Relaxed structures from a DFT study of SiMe3(OEt) adsorbed on TiN(111), with a full layer of O in the places of the next N, and H on one O in three

They can include metastable forms and reference structures, such as a clean host or a free molecule. Learned potentials proposed many of the starting structures, and made any amorphous part.

A slab (C5H18N36O25SiTi48), relaxed in r2SCAN+rVV10 with the first 48 atoms held:
133
Lattice="10.3475 0 0 -5.1737 8.9612 0 0 0 34" pbc="T T F"
O 1.725 0 5
O 6.898 0 5
O -0.862 1.494 5
O 4.311 1.494 5
O 1.725 2.987 5
O 6.898 2.987 5
O -0.862 4.481 5
O 4.311 4.481 5
O -3.449 5.974 5
O 1.725 5.974 5
O -0.862 7.468 5
O 4.311 7.468 5
Ti 3.449 0 5.95
Ti 8.623 0 5.95
Ti 0.862 1.494 5.95
Ti 6.036 1.494 5.95
Ti -1.725 2.987 5.95
Ti 3.449 2.987 5.95
Ti 0.862 4.481 5.95
Ti 6.036 4.481 5.95
Ti -1.725 5.974 5.95
Ti 3.449 5.974 5.95
Ti -4.311 7.468 5.95
Ti 0.862 7.468 5.95
N 0 0 7.17
N 5.174 0 7.17
N 2.587 1.494 7.17
N 7.761 1.494 7.17
N 0 2.987 7.17
N 5.174 2.987 7.17
N -2.587 4.481 7.17
N 2.587 4.481 7.17
N 0 5.974 7.17
N 5.174 5.974 7.17
N -2.587 7.468 7.17
N 2.587 7.468 7.17
Ti 1.725 0 8.389
Ti 6.898 0 8.389
Ti -0.862 1.494 8.389
Ti 4.311 1.494 8.389
Ti 1.725 2.987 8.389
Ti 6.898 2.987 8.389
Ti -0.862 4.481 8.389
Ti 4.311 4.481 8.389
Ti -3.449 5.974 8.389
Ti 1.725 5.974 8.389
Ti -0.862 7.468 8.389
Ti 4.311 7.468 8.389
N 0.861 1.497 9.616
N 6.034 1.498 9.616
N -1.721 2.988 9.616
N 3.454 2.988 9.616
N 0.86 4.477 9.614
N 6.034 4.478 9.614
N -1.726 5.978 9.616
N 3.448 5.978 9.617
N -4.307 7.468 9.616
N 0.866 7.468 9.616
N -1.727 8.958 9.613
N 3.447 8.957 9.614
Ti 5.173 0.001 10.838
Ti 2.588 1.493 10.836
Ti 7.761 1.492 10.839
Ti -2.587 4.481 10.84
Ti 2.586 4.48 10.839
Ti 0.001 5.972 10.838
Ti 5.175 5.974 10.841
Ti 5.172 8.96 10.837
Ti 0.001 2.988 10.855
Ti 5.176 2.991 10.857
Ti -2.586 7.469 10.857
Ti 2.586 7.47 10.855
N -0.859 1.503 12.066
N 4.316 1.501 12.068
N 1.712 2.989 12.067
N 6.885 2.987 12.071
N -0.857 4.472 12.071
N 4.319 4.469 12.07
N -3.445 5.983 12.07
N 1.731 5.982 12.068
N -0.874 7.468 12.065
N 4.303 7.468 12.072
N -3.444 8.949 12.066
N 1.732 8.951 12.069
Ti 0.902 1.428 13.238
Ti 3.37 2.986 13.246
Ti 0.784 7.469 13.242
Ti 3.483 0.058 13.257
Ti 8.666 0.071 13.255
Ti 6.074 1.422 13.252
Ti 8.542 2.988 13.25
Ti 0.902 4.553 13.259
Ti 6.077 4.552 13.261
Ti -1.694 5.918 13.254
Ti 3.49 5.904 13.25
Ti 5.97 7.467 13.265
O 10.345 0 14.269
O 2.58 1.487 14.27
O 7.759 1.489 14.273
O 2.584 4.475 14.274
O 7.76 4.476 14.274
O 0.001 5.972 14.269
O 5.17 5.971 14.273
O -0.005 8.955 14.277
O -0.002 2.982 14.387
O 5.174 2.984 14.384
O -2.585 7.472 14.38
O 2.586 7.465 14.384
H -0.008 2.961 15.349
H 5.172 2.97 15.348
H 2.602 7.465 15.346
H -2.52 7.552 15.37
H 0.839 0.669 16.344
H 3.649 1.852 16.283
H -0.228 7.301 16.278
H -1.629 5.222 16.435
O -2.104 7.776 16.977
C -0.846 7.092 17.153
H 4.967 1.206 17.285
C 3.932 1.559 17.297
C -1.088 5.609 17.3
C 0.997 0.662 17.425
H -0.128 5.088 17.365
Si 2.751 0.219 17.833
H 0.753 1.652 17.822
H -4.881 8.908 17.856
H 3.871 2.433 17.951
H -0.335 7.49 18.038
H -1.665 5.395 18.202
C -2.232 8.826 19.657
H -1.198 8.629 19.948
H -2.838 7.968 19.956
H 2.604 0.727 20.239

A slab (C5H18N36O25SiTi48), relaxed in r2SCAN+rVV10 with the first 48 atoms held:
133
Lattice="10.3475 0 0 -5.1737 8.9612 0 0 0 34" pbc="T T F"
O 1.725 0 5
O 6.898 0 5
O -0.862 1.494 5
O 4.311 1.494 5
O 1.725 2.987 5
O 6.898 2.987 5
O -0.862 4.481 5
O 4.311 4.481 5
O -3.449 5.974 5
O 1.725 5.974 5
O -0.862 7.468 5
O 4.311 7.468 5
Ti 3.449 0 5.95
Ti 8.623 0 5.95
Ti 0.862 1.494 5.95
Ti 6.036 1.494 5.95
Ti -1.725 2.987 5.95
Ti 3.449 2.987 5.95
Ti 0.862 4.481 5.95
Ti 6.036 4.481 5.95
Ti -1.725 5.974 5.95
Ti 3.449 5.974 5.95
Ti -4.311 7.468 5.95
Ti 0.862 7.468 5.95
N 0 0 7.17
N 5.174 0 7.17
N 2.587 1.494 7.17
N 7.761 1.494 7.17
N 0 2.987 7.17
N 5.174 2.987 7.17
N -2.587 4.481 7.17
N 2.587 4.481 7.17
N 0 5.974 7.17
N 5.174 5.974 7.17
N -2.587 7.468 7.17
N 2.587 7.468 7.17
Ti 1.725 0 8.389
Ti 6.898 0 8.389
Ti -0.862 1.494 8.389
Ti 4.311 1.494 8.389
Ti 1.725 2.987 8.389
Ti 6.898 2.987 8.389
Ti -0.862 4.481 8.389
Ti 4.311 4.481 8.389
Ti -3.449 5.974 8.389
Ti 1.725 5.974 8.389
Ti -0.862 7.468 8.389
Ti 4.311 7.468 8.389
N 0.861 1.498 9.616
N 6.035 1.498 9.616
N -1.72 2.988 9.617
N 3.454 2.988 9.616
N 0.86 4.477 9.615
N 6.035 4.477 9.614
N -1.726 5.978 9.616
N 3.447 5.978 9.616
N -4.307 7.468 9.615
N 0.865 7.468 9.616
N -1.726 8.958 9.613
N 3.447 8.958 9.614
Ti 5.173 0.001 10.838
Ti 10.346 0 10.837
Ti 2.587 1.494 10.838
Ti 7.761 1.493 10.84
Ti -2.586 4.479 10.841
Ti 2.586 4.48 10.839
Ti -0.001 5.973 10.841
Ti 5.172 5.974 10.836
Ti 0.003 2.987 10.857
Ti 5.176 2.99 10.856
Ti -2.585 7.469 10.857
Ti 2.586 7.469 10.855
N -0.858 1.502 12.069
N 4.316 1.502 12.069
N 1.712 2.988 12.07
N 6.886 2.986 12.071
N -0.858 4.473 12.075
N 4.318 4.468 12.069
N -3.442 5.981 12.067
N 1.73 5.982 12.068
N -0.875 7.465 12.069
N 4.299 7.467 12.067
N -3.444 8.952 12.063
N 1.732 8.95 12.069
Ti 0.905 1.425 13.246
Ti 6.078 1.423 13.25
Ti 3.489 5.904 13.247
Ti 0.784 7.469 13.245
Ti 5.972 7.467 13.245
Ti 3.482 0.056 13.252
Ti 8.666 0.069 13.256
Ti 3.367 2.983 13.252
Ti 8.543 2.989 13.254
Ti 0.902 4.551 13.258
Ti 6.077 4.552 13.254
Ti -1.691 5.916 13.271
O 2.586 1.487 14.277
O 7.762 1.488 14.275
O 2.587 4.477 14.273
O 7.756 4.476 14.274
O 0.001 5.973 14.275
O 5.172 5.971 14.267
O -0.001 8.96 14.269
O 5.174 8.952 14.272
O 0.001 2.986 14.383
O 5.173 2.985 14.386
O -2.596 7.472 14.376
O 2.586 7.462 14.387
H 0.016 2.968 15.348
H 5.184 3.005 15.348
H 2.579 7.444 15.35
H -2.663 7.578 15.364
H 3.858 0.488 16.308
H 0 1.125 16.338
H 4.908 7.083 16.319
H -0.266 7.167 16.401
O -2.697 8.066 16.959
H 1.37 1.912 17.152
C -1.462 8.784 17.162
C 0.525 1.231 17.291
C -0.319 7.805 17.286
C 5.006 7.203 17.401
H 0.623 8.353 17.369
H 5.272 6.229 17.818
H 4.033 7.489 17.812
Si -4.074 8.493 17.81
H -0.156 1.668 18.025
H 3.63 0.439 18.065
H -0.439 7.175 18.169
C -3.673 8.473 19.635
H 2.171 0.32 19.935
H -3.212 7.526 19.925
H -4.592 8.585 20.216

A slab (C5H18N36O25SiTi48), relaxed in r2SCAN+rVV10 with the first 48 atoms held:
133
Lattice="10.3475 0 0 -5.1737 8.9612 0 0 0 34" pbc="T T F"
O 1.725 0 5
O 6.898 0 5
O -0.862 1.494 5
O 4.311 1.494 5
O 1.725 2.987 5
O 6.898 2.987 5
O -0.862 4.481 5
O 4.311 4.481 5
O -3.449 5.974 5
O 1.725 5.974 5
O -0.862 7.468 5
O 4.311 7.468 5
Ti 3.449 0 5.95
Ti 8.623 0 5.95
Ti 0.862 1.494 5.95
Ti 6.036 1.494 5.95
Ti -1.725 2.987 5.95
Ti 3.449 2.987 5.95
Ti 0.862 4.481 5.95
Ti 6.036 4.481 5.95
Ti -1.725 5.974 5.95
Ti 3.449 5.974 5.95
Ti -4.311 7.468 5.95
Ti 0.862 7.468 5.95
N 0 0 7.17
N 5.174 0 7.17
N 2.587 1.494 7.17
N 7.761 1.494 7.17
N 0 2.987 7.17
N 5.174 2.987 7.17
N -2.587 4.481 7.17
N 2.587 4.481 7.17
N 0 5.974 7.17
N 5.174 5.974 7.17
N -2.587 7.468 7.17
N 2.587 7.468 7.17
Ti 1.725 0 8.389
Ti 6.898 0 8.389
Ti -0.862 1.494 8.389
Ti 4.311 1.494 8.389
Ti 1.725 2.987 8.389
Ti 6.898 2.987 8.389
Ti -0.862 4.481 8.389
Ti 4.311 4.481 8.389
Ti -3.449 5.974 8.389
Ti 1.725 5.974 8.389
Ti -0.862 7.468 8.389
Ti 4.311 7.468 8.389
N 0.86 1.498 9.616
N 6.034 1.498 9.615
N -1.721 2.988 9.616
N 3.453 2.988 9.616
N 0.861 4.477 9.615
N 6.034 4.478 9.614
N -1.726 5.978 9.616
N 3.448 5.978 9.616
N -4.308 7.468 9.616
N 0.867 7.468 9.616
N -1.727 8.958 9.613
N 3.447 8.957 9.614
Ti 0 0 10.84
Ti 2.584 1.493 10.837
Ti 7.76 1.492 10.838
Ti -2.586 4.481 10.838
Ti 2.588 4.479 10.841
Ti -0.001 5.974 10.84
Ti 5.174 5.972 10.84
Ti 0.001 8.959 10.836
Ti -0.002 2.99 10.855
Ti 5.175 2.99 10.857
Ti -2.586 7.472 10.855
Ti 2.588 7.468 10.857
N -0.857 1.502 12.068
N 4.314 1.503 12.065
N 1.715 2.987 12.072
N 6.886 2.987 12.065
N -0.855 4.471 12.069
N 4.317 4.469 12.071
N -3.446 5.98 12.07
N 1.73 5.983 12.069
N -0.876 7.466 12.067
N 4.298 7.468 12.071
N -3.445 8.949 12.067
N 1.731 8.951 12.069
Ti 3.488 0.067 13.244
Ti 0.905 1.424 13.248
Ti 8.544 2.986 13.242
Ti 0.783 7.469 13.246
Ti 8.661 0.073 13.259
Ti 6.071 1.436 13.25
Ti 3.383 2.99 13.266
Ti 6.065 4.538 13.261
Ti 0.903 4.553 13.257
Ti -1.686 5.903 13.252
Ti 3.489 5.905 13.254
Ti 5.955 7.468 13.251
O 5.166 0.001 14.27
O 2.585 1.488 14.269
O 7.756 1.494 14.277
O 2.582 4.478 14.273
O 7.76 4.478 14.269
O -0.003 5.974 14.274
O 5.174 5.973 14.274
O 5.172 8.96 14.273
O -0.001 2.984 14.384
O 5.174 2.977 14.379
O -2.589 7.467 14.387
O 2.586 7.465 14.384
H 0.015 2.973 15.346
H -2.595 7.478 15.35
H 2.582 7.472 15.349
H 5.234 2.889 15.369
H 3.4 0.811 16.346
H 7.515 3.135 16.276
H 1.039 8.578 16.293
H 6.118 5.216 16.441
O 5.638 2.66 16.975
C 6.897 3.342 17.152
H 7.529 0.268 17.294
C 6.658 4.825 17.305
C 1.32 8.876 17.305
C 3.559 0.819 17.427
H -2.729 5.344 17.371
Si 5.314 1.259 17.834
H -1.859 8.791 17.825
H 2.857 1.535 17.858
H 7.408 2.94 18.035
H 1.258 8.006 17.964
H 6.082 5.037 18.208
C 5.502 1.62 19.657
H 6.535 1.817 19.95
H 4.897 2.48 19.951
H 5.16 0.761 20.242

A slab (C5H18N36O25SiTi48), relaxed in r2SCAN+rVV10 with the first 48 atoms held:
133
Lattice="10.3475 0 0 -5.1737 8.9612 0 0 0 34" pbc="T T F"
O 1.725 0 5
O 6.898 0 5
O -0.862 1.494 5
O 4.311 1.494 5
O 1.725 2.987 5
O 6.898 2.987 5
O -0.862 4.481 5
O 4.311 4.481 5
O -3.449 5.974 5
O 1.725 5.974 5
O -0.862 7.468 5
O 4.311 7.468 5
Ti 3.449 0 5.95
Ti 8.623 0 5.95
Ti 0.862 1.494 5.95
Ti 6.036 1.494 5.95
Ti -1.725 2.987 5.95
Ti 3.449 2.987 5.95
Ti 0.862 4.481 5.95
Ti 6.036 4.481 5.95
Ti -1.725 5.974 5.95
Ti 3.449 5.974 5.95
Ti -4.311 7.468 5.95
Ti 0.862 7.468 5.95
N 0 0 7.17
N 5.174 0 7.17
N 2.587 1.494 7.17
N 7.761 1.494 7.17
N 0 2.987 7.17
N 5.174 2.987 7.17
N -2.587 4.481 7.17
N 2.587 4.481 7.17
N 0 5.974 7.17
N 5.174 5.974 7.17
N -2.587 7.468 7.17
N 2.587 7.468 7.17
Ti 1.725 0 8.389
Ti 6.898 0 8.389
Ti -0.862 1.494 8.389
Ti 4.311 1.494 8.389
Ti 1.725 2.987 8.389
Ti 6.898 2.987 8.389
Ti -0.862 4.481 8.389
Ti 4.311 4.481 8.389
Ti -3.449 5.974 8.389
Ti 1.725 5.974 8.389
Ti -0.862 7.468 8.389
Ti 4.311 7.468 8.389
N 0.861 1.497 9.616
N 6.034 1.498 9.616
N -1.72 2.987 9.615
N 3.454 2.989 9.616
N 0.861 4.477 9.614
N 6.034 4.477 9.614
N -1.725 5.978 9.615
N 3.448 5.978 9.617
N -4.307 7.468 9.615
N 0.867 7.468 9.616
N -1.726 8.958 9.613
N 3.446 8.957 9.614
Ti 5.174 -0.001 10.838
Ti 2.587 1.494 10.836
Ti 7.76 1.492 10.837
Ti -2.586 4.479 10.838
Ti 2.587 4.48 10.84
Ti 0 5.973 10.839
Ti 5.173 5.973 10.839
Ti 5.172 8.959 10.835
Ti 0.001 2.99 10.856
Ti 5.175 2.99 10.859
Ti -2.586 7.47 10.857
Ti 2.587 7.469 10.859
N -0.858 1.5 12.066
N 4.317 1.503 12.069
N 1.714 2.988 12.07
N 6.886 2.987 12.069
N -0.855 4.47 12.069
N 4.318 4.47 12.072
N -3.445 5.982 12.066
N 1.729 5.982 12.071
N -0.874 7.469 12.069
N 4.297 7.468 12.07
N -3.442 8.95 12.066
N 1.731 8.95 12.071
Ti 0.905 1.422 13.244
Ti 8.544 2.989 13.245
Ti -1.686 5.908 13.245
Ti 5.956 7.469 13.248
Ti 3.491 0.072 13.258
Ti 8.664 0.072 13.259
Ti 6.078 1.425 13.252
Ti 3.37 2.988 13.256
Ti 0.902 4.552 13.258
Ti 6.076 4.552 13.258
Ti 3.491 5.905 13.253
Ti 0.78 7.467 13.253
O 2.584 1.49 14.27
O 7.761 1.495 14.275
O -2.584 4.479 14.277
O 2.584 4.478 14.277
O -0.006 5.97 14.278
O 5.176 5.972 14.277
O -0.002 8.959 14.272
O 5.172 8.959 14.27
O 0.003 2.971 14.372
O 5.174 2.982 14.38
O -2.593 7.477 14.364
O 2.584 7.465 14.387
H -0.004 2.925 15.335
H 5.22 2.979 15.345
H -2.618 7.457 15.331
H 2.576 7.465 15.35
H 7.031 3.347 16.401
H -0.895 4.263 16.472
H -1.994 6.222 16.542
H 1.508 4.862 16.668
H -3.691 6.616 16.923
H 5.558 3.969 17.184
H -0.001 3.041 17.412
C 6.553 3.547 17.364
C -0.355 4.083 17.413
C -2.713 6.379 17.353
C 0.823 5.03 17.504
H 0.478 6.065 17.462
H 6.438 2.603 17.901
H -2.372 7.222 17.959
Si 7.572 4.783 18.33
H 1.359 4.877 18.442
O -1.227 4.235 18.525
C 6.901 5.025 20.043
H 5.872 5.393 20.014
H 6.904 4.085 20.598
H -2.846 5.746 20.6

The free adsorbate (C5H14OSi), relaxed in r2SCAN+rVV10:
21
C5H14OSi
Si -0.47 -0.73 0.157
C -0.233 -0.75 2.01
H -0.48 -1.731 2.424
H 0.8 -0.532 2.292
H -0.875 -0.013 2.498
C 0.7 -1.956 -0.629
H 1.741 -1.745 -0.375
H 0.613 -1.943 -1.718
H 0.484 -2.972 -0.29
C -2.233 -1.105 -0.294
H -2.912 -0.374 0.149
H -2.373 -1.077 -1.376
H -2.531 -2.095 0.058
C 0.951 2.834 -0.91
C 1.059 1.452 -0.307
O -0.189 0.788 -0.436
H 0.68 2.767 -1.964
H 0.183 3.413 -0.395
H 1.901 3.364 -0.826
H 1.844 0.878 -0.818
H 1.342 1.523 0.752

A slab (C5H18N36O25SiTi48), relaxed in rev-vdW-DF2 with the first 48 atoms held:
133
Lattice="10.362 0 0 -5.181 8.9737 0 0 0 34.0476" pbc="T T F"
O 1.727 0 5.007
O 6.908 0 5.007
O -0.863 1.496 5.007
O 4.317 1.496 5.007
O 1.727 2.991 5.007
O 6.908 2.991 5.007
O -0.863 4.487 5.007
O 4.317 4.487 5.007
O -3.454 5.982 5.007
O 1.727 5.982 5.007
O -0.863 7.479 5.007
O 4.317 7.479 5.007
Ti 3.454 0 5.958
Ti 8.635 0 5.958
Ti 0.863 1.496 5.958
Ti 6.045 1.496 5.958
Ti -1.727 2.991 5.958
Ti 3.454 2.991 5.958
Ti 0.863 4.487 5.958
Ti 6.045 4.487 5.958
Ti -1.727 5.982 5.958
Ti 3.454 5.982 5.958
Ti -4.317 7.479 5.958
Ti 0.863 7.479 5.958
N 0 0 7.18
N 5.181 0 7.18
N 2.591 1.496 7.18
N 7.772 1.496 7.18
N 0 2.991 7.18
N 5.181 2.991 7.18
N -2.591 4.487 7.18
N 2.591 4.487 7.18
N 0 5.982 7.18
N 5.181 5.982 7.18
N -2.591 7.479 7.18
N 2.591 7.479 7.18
Ti 1.727 0 8.401
Ti 6.908 0 8.401
Ti -0.863 1.496 8.401
Ti 4.317 1.496 8.401
Ti 1.727 2.991 8.401
Ti 6.908 2.991 8.401
Ti -0.863 4.487 8.401
Ti 4.317 4.487 8.401
Ti -3.454 5.982 8.401
Ti 1.727 5.982 8.401
Ti -0.863 7.479 8.401
Ti 4.317 7.479 8.401
N 0.862 1.5 9.629
N 6.043 1.5 9.628
N -1.723 2.992 9.629
N 3.458 2.993 9.629
N 0.862 4.484 9.628
N 6.042 4.484 9.627
N -1.728 5.987 9.629
N 3.453 5.986 9.63
N -4.314 7.479 9.629
N 0.869 7.479 9.629
N -1.729 8.971 9.627
N 3.452 8.97 9.627
Ti 0 0.001 10.854
Ti 2.588 1.496 10.852
Ti 7.771 1.494 10.853
Ti -0.001 2.994 10.87
Ti 5.182 2.994 10.871
Ti -2.59 4.488 10.853
Ti 2.592 4.486 10.856
Ti -0.001 5.983 10.854
Ti 5.181 5.982 10.854
Ti -2.589 7.482 10.87
Ti 2.592 7.479 10.872
Ti 0.002 8.973 10.851
N -0.858 1.504 12.082
N 4.321 1.505 12.079
N 1.718 2.992 12.087
N 6.897 2.992 12.079
N -0.856 4.477 12.084
N 4.322 4.476 12.085
N -3.45 5.989 12.084
N 1.732 5.992 12.084
N -0.876 7.477 12.082
N 4.304 7.479 12.086
N -3.449 8.962 12.082
N 1.733 8.965 12.084
Ti 3.494 0.067 13.262
Ti 8.673 0.073 13.276
Ti 0.905 1.427 13.265
Ti 6.078 1.44 13.268
Ti 3.39 2.994 13.282
Ti 8.556 2.99 13.261
Ti 6.073 4.543 13.275
Ti 0.905 4.559 13.274
Ti -1.689 5.912 13.268
Ti 3.494 5.914 13.271
Ti 0.784 7.48 13.263
Ti 5.964 7.478 13.267
O 5.175 0.001 14.297
O 2.589 1.491 14.295
O 7.767 1.498 14.304
O 2.587 4.485 14.3
O 7.77 4.484 14.296
O -0.003 5.982 14.3
O 5.181 5.981 14.3
O 5.18 8.973 14.3
O 0 2.988 14.409
O 5.181 2.983 14.403
O -2.592 7.478 14.411
O 2.589 7.477 14.41
H 5.235 2.92 15.409
H 0.015 2.977 15.382
H -2.598 7.485 15.384
H 2.584 7.478 15.384
H 3.309 0.942 16.418
H 7.478 3.315 16.362
H 0.999 8.691 16.379
H 6.019 5.363 16.539
O 5.594 2.77 17.028
C 6.836 3.487 17.239
C 6.418 0.003 17.414
C 6.554 4.966 17.414
H 7.468 0.331 17.46
C 3.475 0.956 17.505
H -2.856 5.513 17.517
Si 5.245 1.376 17.917
H 2.781 1.692 17.939
H -1.966 8.94 17.915
H 7.351 3.081 18.127
H 1.121 8.095 18.064
H 5.947 5.148 18.314
C 5.428 1.767 19.744
H 6.468 1.97 20.038
H 4.817 2.638 20.025
H 5.083 0.91 20.343

A slab (C5H18N36O25SiTi48), relaxed in vdW-DF2 with the first 48 atoms held:
133
Lattice="10.6041 0 0 -5.3021 9.1834 0 0 0 34.8432" pbc="T T F"
O 1.768 0 5.124
O 7.069 0 5.124
O -0.883 1.531 5.124
O 4.418 1.531 5.124
O 1.768 3.061 5.124
O 7.069 3.061 5.124
O -0.883 4.592 5.124
O 4.418 4.592 5.124
O -3.535 6.122 5.124
O 1.768 6.122 5.124
O -0.883 7.653 5.124
O 4.418 7.653 5.124
Ti 3.534 0 6.098
Ti 8.837 0 6.098
Ti 0.883 1.531 6.098
Ti 6.186 1.531 6.098
Ti -1.768 3.061 6.098
Ti 3.534 3.061 6.098
Ti 0.883 4.592 6.098
Ti 6.186 4.592 6.098
Ti -1.768 6.122 6.098
Ti 3.534 6.122 6.098
Ti -4.418 7.653 6.098
Ti 0.883 7.653 6.098
N 0 0 7.348
N 5.302 0 7.348
N 2.651 1.531 7.348
N 7.953 1.531 7.348
N 0 3.061 7.348
N 5.302 3.061 7.348
N -2.651 4.592 7.348
N 2.651 4.592 7.348
N 0 6.122 7.348
N 5.302 6.122 7.348
N -2.651 7.653 7.348
N 2.651 7.653 7.348
Ti 1.768 0 8.597
Ti 7.069 0 8.597
Ti -0.883 1.531 8.597
Ti 4.418 1.531 8.597
Ti 1.768 3.061 8.597
Ti 7.069 3.061 8.597
Ti -0.883 4.592 8.597
Ti 4.418 4.592 8.597
Ti -3.535 6.122 8.597
Ti 1.768 6.122 8.597
Ti -0.883 7.653 8.597
Ti 4.418 7.653 8.597
N 0.881 1.536 9.853
N 6.184 1.535 9.851
N -1.763 3.062 9.852
N 3.539 3.062 9.852
N 0.882 4.588 9.852
N 6.183 4.588 9.85
N -1.769 6.127 9.852
N 3.533 6.127 9.853
N -4.414 7.654 9.853
N 0.889 7.653 9.852
N -1.77 9.18 9.85
N 3.532 9.179 9.851
Ti 0 0 11.099
Ti 2.648 1.532 11.097
Ti 7.952 1.529 11.098
Ti -0.001 3.064 11.129
Ti 5.303 3.064 11.131
Ti -2.65 4.592 11.098
Ti 2.652 4.59 11.101
Ti -0.002 6.123 11.099
Ti 5.302 6.122 11.099
Ti -2.649 7.658 11.13
Ti 2.653 7.654 11.132
Ti 0.002 9.182 11.095
N -0.879 1.538 12.365
N 4.421 1.538 12.36
N 1.759 3.062 12.368
N 7.06 3.061 12.361
N -0.877 4.583 12.366
N 4.422 4.582 12.366
N -3.532 6.128 12.365
N 1.771 6.13 12.366
N -0.895 7.651 12.364
N 4.407 7.654 12.367
N -3.531 9.173 12.364
N 1.773 9.175 12.366
Ti 3.582 0.078 13.573
Ti 8.881 0.085 13.589
Ti 0.934 1.451 13.578
Ti 6.226 1.463 13.579
Ti 3.455 3.065 13.595
Ti 8.744 3.061 13.573
Ti 0.931 4.675 13.587
Ti 6.221 4.66 13.585
Ti -1.723 6.04 13.582
Ti 3.582 6.044 13.583
Ti 0.791 7.656 13.576
Ti 6.092 7.653 13.58
O 5.297 0.001 14.606
O 10.602 -0.001 14.608
O 2.651 1.526 14.604
O 7.949 1.532 14.612
O 2.648 4.59 14.61
O 7.951 4.589 14.606
O -0.003 6.122 14.609
O 5.303 6.12 14.609
O -0.001 3.058 14.723
O 5.301 3.054 14.715
O -2.653 7.652 14.726
O 2.65 7.651 14.724
H 0.01 3.049 15.693
H 5.348 3.005 15.707
H -2.658 7.66 15.696
H 2.647 7.65 15.696
H 3.503 0.928 16.798
H 7.634 3.453 16.785
H 1.136 8.964 16.77
H 6.101 5.457 16.931
O 5.759 2.837 17.442
C 6.992 3.615 17.651
C 6.632 0.056 17.809
C 6.646 5.095 17.805
H 7.672 0.387 17.894
C 3.653 0.966 17.879
H -3.035 5.676 17.902
Si 5.424 1.419 18.314
H 2.946 1.695 18.286
H -1.901 9.169 18.298
H 1.204 8.351 18.436
H 7.508 3.245 18.543
H 6.035 5.261 18.695
C 5.585 1.78 20.165
H 6.611 2.012 20.461
H 4.95 2.621 20.458
H 5.27 0.907 20.746
